Relaxed crystal structures

Y2RhAg (P4/mmm), relaxed in r2SCAN:
{"group": "P4/mmm", "cell": {"a": 3.492, "c": 7.178}, "sites": [["Y", "2g", 0, 0, 0.2308], ["Rh", "1c", 0.5, 0.5, 0], ["Ag", "1d", 0.5, 0.5, 0.5]]}

YbAg (Pm-3m), relaxed in PBE:
{"group": "Pm-3m", "cell": {"a": 3.665}, "sites": [["Yb", "1a", 0, 0, 0], ["Ag", "1b", 0.5, 0.5, 0.5]]}

AgInTe2 (R-3m), relaxed in r2SCAN:
{"group": "R-3m", "cell": {"a": 4.257, "c": 20.807}, "sites": [["Ag", "3a", 0, 0, 0], ["In", "3b", 0, 0, 0.5], ["Te", "6c", 0, 0, 0.2513]]}

Ag2Pb3Bi (Fmm2), relaxed in r2SCAN:
{"group": "Fmm2", "cell": {"a": 5.813, "b": 10.358, "c": 10.515}, "sites": [["Bi", "4a", 0, 0, 0.16], ["Pb", "4a", 0, 0, 0.8374], ["Pb", "8c", 0, 0.3384, -0.0035], ["Ag", "8b", 0.25, 0.25, 0.2467]]}

AgHgPb4 (I422), relaxed in r2SCAN:
{"group": "I422", "cell": {"a": 7.606, "c": 5.721}, "sites": [["Ag", "2a", 0, 0, 0], ["Hg", "2b", 0, 0, 0.5], ["Pb", "8j", 0.158, 0.658, 0.25]]}

PdAgPb2Bi2 (F222), relaxed in r2SCAN:
{"group": "F222", "cell": {"a": 5.862, "b": 10.065, "c": 10.268}, "sites": [["Bi", "8g", 0, 0, 0.1635], ["Pb", "8f", 0, 0.3364, 0], ["Ag", "4c", 0.25, 0.25, 0.25], ["Pd", "4d", 0.25, 0.25, 0.75]]}

AgPb2 (I4/mcm), relaxed in r2SCAN:
{"group": "I4/mcm", "cell": {"a": 7.308, "c": 5.856}, "sites": [["Ag", "4a", 0, 0, 0.25], ["Pb", "8h", 0.1602, 0.6602, 0]]}

AgAuPb3Bi (C2), relaxed in r2SCAN:
{"group": "C2", "cell": {"a": 5.792, "b": 10.478, "c": 5.959, "beta": 119.02}, "sites": [["Bi", "2a", 0, 0.16, 0], ["Pb", "2a", 0, 0.837, 0], ["Pb", "4c", 0.3376, 0.9946, 0.6781], ["Ag", "2b", 0, 0.7446, 0.5], ["Au", "2b", 0, 0.2438, 0.5]]}

Zr2TcAg (Fm-3m), relaxed in PBE:
{"group": "Fm-3m", "cell": {"a": 6.721}, "sites": [["Tc", "4a", 0, 0, 0], ["Ag", "4b", 0.5, 0.5, 0.5], ["Zr", "8c", 0.25, 0.25, 0.25]]}

TlAgTe2 (R-3m), relaxed in PBE:
{"group": "R-3m", "cell": {"a": 4.337, "c": 21.43}, "sites": [["Ag", "3a", 0, 0, 0], ["Tl", "3b", 0, 0, 0.5], ["Te", "6c", 0, 0, 0.2622]]}

Zr2TcAg (P4/mmm), relaxed in PBE:
{"group": "P4/mmm", "cell": {"a": 3.316, "c": 6.99}, "sites": [["Zr", "2g", 0, 0, 0.2257], ["Tc", "1c", 0.5, 0.5, 0], ["Ag", "1d", 0.5, 0.5, 0.5]]}

ScZr2MoAg2 (P4/mmm), relaxed in r2SCAN:
{"group": "P4/mmm", "cell": {"a": 3.371, "c": 10.362}, "sites": [["Mo", "1c", 0.5, 0.5, 0], ["Zr", "2g", 0, 0, 0.1515], ["Ag", "2h", 0.5, 0.5, 0.3306], ["Sc", "1b", 0, 0, 0.5]]}

Ti2TcAg (P4/mmm), relaxed in PBE:
{"group": "P4/mmm", "cell": {"a": 3.149, "c": 6.564}, "sites": [["Ti", "2g", 0, 0, 0.2201], ["Tc", "1c", 0.5, 0.5, 0], ["Ag", "1d", 0.5, 0.5, 0.5]]}

Zr2ReAg (P4/mmm), relaxed in r2SCAN:
{"group": "P4/mmm", "cell": {"a": 3.318, "c": 6.958}, "sites": [["Zr", "2g", 0, 0, 0.2275], ["Re", "1c", 0.5, 0.5, 0], ["Ag", "1d", 0.5, 0.5, 0.5]]}

Hf2ReAg (P4/mmm), relaxed in r2SCAN:
{"group": "P4/mmm", "cell": {"a": 3.314, "c": 6.77}, "sites": [["Hf", "2g", 0, 0, 0.2297], ["Re", "1c", 0.5, 0.5, 0], ["Ag", "1d", 0.5, 0.5, 0.5]]}
